Relaxed structures: P4/nmm BaZrN2(001) on P-42m AgIn5Se8(001)

4 cells of BaZrN2(001) on 2 of AgIn5Se8(001), with [110] along [010]; the film is strained by −1.3% and −1.3% in the plane and +1.7% along its normal. The learned potential PET-MAD placed the film on the substrate, for up to three pairs of terminations. DFT then relaxed up to 6 Å on each side of the interface, with the rest of the substrate held and the rest of the film rigid, and the same atoms of each slab alone.

The strained slab of P4/nmm BaZrN2(001) alone (24 Ba, 48 N and 24 Zr atoms), relaxed in r2SCAN+rVV10:
96
Lattice="0 5.8092 0 -11.6184 0 0 0 0 38.4" pbc="T T F"
Ba -8.763 0.037 7.678
Ba -2.953 0.037 7.678
Ba -5.858 2.942 7.677
Ba -0.049 2.942 7.677
N -5.872 0.03 7.969
N -0.063 0.031 7.969
N -8.777 2.935 7.969
N -2.968 2.935 7.969
Zr -5.868 0.033 9.953
Zr -0.058 0.033 9.953
Zr -8.772 2.937 9.953
Zr -2.963 2.938 9.953
N -10.225 1.485 10.711
N -7.32 1.484 10.71
N -4.416 1.485 10.71
N -1.511 1.485 10.71
N -10.225 4.389 10.709
N -7.32 4.39 10.71
N -4.416 4.389 10.71
N -1.511 4.39 10.709
Zr -8.773 0.033 11.462
Zr -2.964 0.033 11.462
Zr -5.868 2.937 11.462
Zr -0.059 2.937 11.462
N -8.774 0.032 13.459
N -2.965 0.032 13.459
N -5.869 2.936 13.459
N -0.06 2.936 13.459
Ba -5.869 0.034 13.672
Ba -0.06 0.034 13.672
Ba -8.773 2.939 13.672
Ba -2.964 2.939 13.672
Ba -8.774 0.034 16.233
Ba -2.964 0.034 16.233
Ba -5.869 2.938 16.233
Ba -0.06 2.938 16.233
N -5.87 0.031 16.445
N -0.061 0.031 16.445
N -8.775 2.935 16.445
N -2.966 2.935 16.445
Zr -5.87 0.031 18.446
Zr -0.061 0.031 18.446
Zr -8.775 2.936 18.446
Zr -2.965 2.936 18.446
N -10.227 1.484 19.201
N -7.322 1.483 19.202
N -4.418 1.484 19.201
N -1.513 1.483 19.202
N -10.226 4.388 19.202
N -7.323 4.389 19.201
N -4.417 4.388 19.202
N -1.513 4.389 19.201
Zr -8.775 0.032 19.959
Zr -2.966 0.032 19.959
Zr -5.87 2.937 19.959
Zr -0.061 2.937 19.959
N -8.774 0.032 21.959
N -2.965 0.032 21.959
N -5.869 2.936 21.959
N -0.06 2.936 21.959
Ba -5.869 0.034 22.172
Ba -0.06 0.034 22.172
Ba -8.773 2.939 22.172
Ba -2.964 2.939 22.172
Ba -8.774 0.034 24.732
Ba -2.964 0.034 24.732
Ba -5.869 2.938 24.732
Ba -0.06 2.938 24.732
N -5.87 0.031 24.945
N -0.061 0.031 24.945
N -8.775 2.935 24.945
N -2.966 2.935 24.945
Zr -5.869 0.03 26.943
Zr -0.06 0.03 26.943
Zr -8.774 2.934 26.943
Zr -2.964 2.934 26.943
N -10.225 1.479 27.685
N -7.321 1.48 27.684
N -4.415 1.479 27.685
N -1.511 1.48 27.684
N -10.225 4.385 27.684
N -7.32 4.383 27.685
N -4.416 4.385 27.684
N -1.511 4.383 27.685
Zr -8.772 0.028 28.444
Zr -2.963 0.028 28.444
Zr -5.868 2.933 28.444
Zr -0.059 2.933 28.444
N -8.773 0.021 30.428
N -2.963 0.021 30.428
N -5.868 2.926 30.428
N -0.059 2.926 30.428
Ba -5.859 0.034 30.818
Ba -0.05 0.034 30.818
Ba -8.764 2.938 30.818
Ba -2.954 2.938 30.818
